Relaxed structures: P63/mmc Co(0001) on P3121 AlPO4(0001)

8 cells of Co(0001) on 2 of AlPO4(0001), with [11-20] along [2-1-10]; the film is strained by −0.8% and −0.8% in the plane and +0.9% along its normal. The learned potential PET-MAD placed the film on the substrate, for up to three pairs of terminations. DFT then relaxed up to 6 Å on each side of the interface, with the rest of the substrate held and the rest of the film rigid, and the same atoms of each slab alone.

The interface (Al12Co48O48P12), relaxed in r2SCAN+rVV10:
120
Lattice="-2.446 4.2365 0 -7.3379 -4.2365 0 0 0 46.08" pbc="T T F"
O -7.253 0.199 6.719
O -1.966 0.262 6.977
P -7.622 -0.267 8.042
O -8.403 -1.627 8.101
O -3.708 -1.406 8.071
P -2.92 -0.179 8.132
Al -0.705 0.899 8.061
O -6.313 -3.398 8.67
O -3.616 1.078 8.678
O -6.567 -0.412 9.166
O -1.594 -0.312 9.21
Al -6.031 -1.939 9.852
Al -3.649 2.307 9.897
O -4.549 -1.753 10.685
O -2.12 2.515 10.693
O -7.143 -2.449 11.126
O -4.676 1.803 11.198
P -6.07 1.966 11.778
P -1.183 1.973 11.765
O -6.548 0.618 12.3
O -1.656 0.618 12.3
O -8.492 -1.275 12.933
O -3.6 -1.275 12.933
Al -7.527 0 13.603
Al -2.635 0 13.603
O -6.046 -2.962 14.272
O -3.6 1.275 14.272
O -6.548 -0.618 14.905
O -1.656 -0.618 14.905
P -6.019 -1.952 15.416
P -3.573 2.284 15.416
O -4.599 -1.743 15.928
O -2.153 2.494 15.928
O -6.88 -2.48 16.561
O -4.434 1.756 16.561
Al -6.021 1.955 17.23
Al -1.129 1.955 17.23
O -6.642 0.482 17.899
O -1.75 0.481 17.899
O -8.421 -1.125 18.533
O -3.529 -1.125 18.533
P -7.529 0 19.044
P -2.638 0 19.044
O -5.975 -3.111 19.555
O -3.529 1.125 19.555
O -6.642 -0.482 20.189
O -1.75 -0.481 20.189
Al -6.021 -1.955 20.858
Al -3.575 2.282 20.858
O -4.434 -1.756 21.527
O -1.988 2.48 21.527
O -7.045 -2.494 22.161
O -4.599 1.743 22.161
P -1.128 1.939 22.671
P -6.006 2.024 22.699
O -1.625 0.595 23.191
O -6.539 0.718 23.31
O -8.493 -1.26 23.792
O -3.59 -1.148 23.793
Al -7.682 0.091 24.454
Al -2.588 0.072 24.553
O -6.46 -2.965 24.92
O -3.229 1.549 25.18
O -6.756 -0.6 25.906
O -1.906 -0.652 25.962
P -6.436 -2.172 26.243
P -3.77 2.253 26.431
O -4.957 -2.213 26.66
O -4.851 1.313 26.988
O -7.421 -2.674 27.235
Al -6.432 0.674 27.375
O -2.767 2.538 27.54
Co -7.374 -2.643 29.271
Co -2.513 1.559 29.332
Co -1.276 -0.566 29.363
Co -8.599 -0.525 29.408
Co -4.985 1.543 29.42
Co -4.986 -2.631 29.51
Co -3.75 -0.558 29.47
Co -6.212 -0.528 29.469
Co -7.42 -4.074 31.301
Co -8.63 -1.982 31.282
Co -2.503 0.158 31.348
Co -3.738 2.264 31.309
Co -6.221 -1.97 31.379
Co -3.73 -1.963 31.394
Co -4.963 0.15 31.386
Co -7.426 0.15 31.403
Co -7.403 -2.669 33.418
Co -4.951 -2.661 33.435
Co -8.629 -0.55 33.41
Co -6.17 -0.543 33.429
Co -3.72 -0.542 33.436
Co -1.281 -0.547 33.403
Co -4.942 1.577 33.423
Co -2.504 1.575 33.398
Co -7.399 -4.077 35.392
Co -8.622 -1.959 35.392
Co -6.176 -1.959 35.392
Co -3.73 -1.959 35.392
Co -7.399 0.159 35.392
Co -4.953 0.159 35.392
Co -2.507 0.159 35.392
Co -3.73 2.277 35.392
Co -7.399 -2.665 37.411
Co -4.953 -2.665 37.411
Co -8.622 -0.547 37.411
Co -6.176 -0.547 37.411
Co -3.73 -0.547 37.411
Co -1.284 -0.547 37.411
Co -4.953 1.571 37.411
Co -2.507 1.571 37.411
Co -7.399 -4.077 39.431
Co -8.622 -1.959 39.431
Co -6.176 -1.959 39.431
Co -3.73 -1.959 39.431
Co -7.399 0.159 39.431
Co -4.953 0.159 39.431
Co -2.507 0.159 39.431
Co -3.73 2.277 39.431

The strained slab of P63/mmc Co(0001) alone (Co48), relaxed in r2SCAN+rVV10:
48
Lattice="-2.446 4.2365 0 -7.3379 -4.2365 0 0 0 24" pbc="T T F"
Co -7.384 -2.651 7.019
Co -4.938 -2.651 7.019
Co -8.607 -0.533 7.019
Co -6.161 -0.533 7.019
Co -3.715 -0.532 7.019
Co -1.269 -0.532 7.019
Co -4.938 1.586 7.019
Co -2.492 1.586 7.019
Co -7.397 -4.071 8.954
Co -8.62 -1.952 8.954
Co -6.174 -1.952 8.954
Co -3.728 -1.952 8.954
Co -7.397 0.166 8.954
Co -4.951 0.166 8.954
Co -2.505 0.166 8.954
Co -3.728 2.284 8.954
Co -7.382 -2.65 11.028
Co -4.936 -2.65 11.028
Co -8.605 -0.531 11.028
Co -6.159 -0.531 11.028
Co -3.713 -0.531 11.028
Co -1.267 -0.531 11.028
Co -4.936 1.587 11.028
Co -2.49 1.587 11.028
Co -7.39 -4.067 13.01
Co -8.613 -1.948 13.01
Co -6.167 -1.948 13.01
Co -3.721 -1.948 13.01
Co -7.39 0.17 13.01
Co -4.944 0.17 13.01
Co -2.498 0.17 13.01
Co -3.721 2.288 13.01
Co -7.39 -2.655 15.029
Co -4.944 -2.655 15.029
Co -8.613 -0.536 15.029
Co -6.167 -0.536 15.029
Co -3.721 -0.536 15.029
Co -1.275 -0.536 15.029
Co -4.944 1.582 15.029
Co -2.498 1.582 15.029
Co -7.39 -4.067 17.049
Co -8.613 -1.948 17.049
Co -6.167 -1.948 17.049
Co -3.721 -1.948 17.049
Co -7.39 0.17 17.049
Co -4.944 0.17 17.049
Co -2.498 0.17 17.049
Co -3.721 2.288 17.049
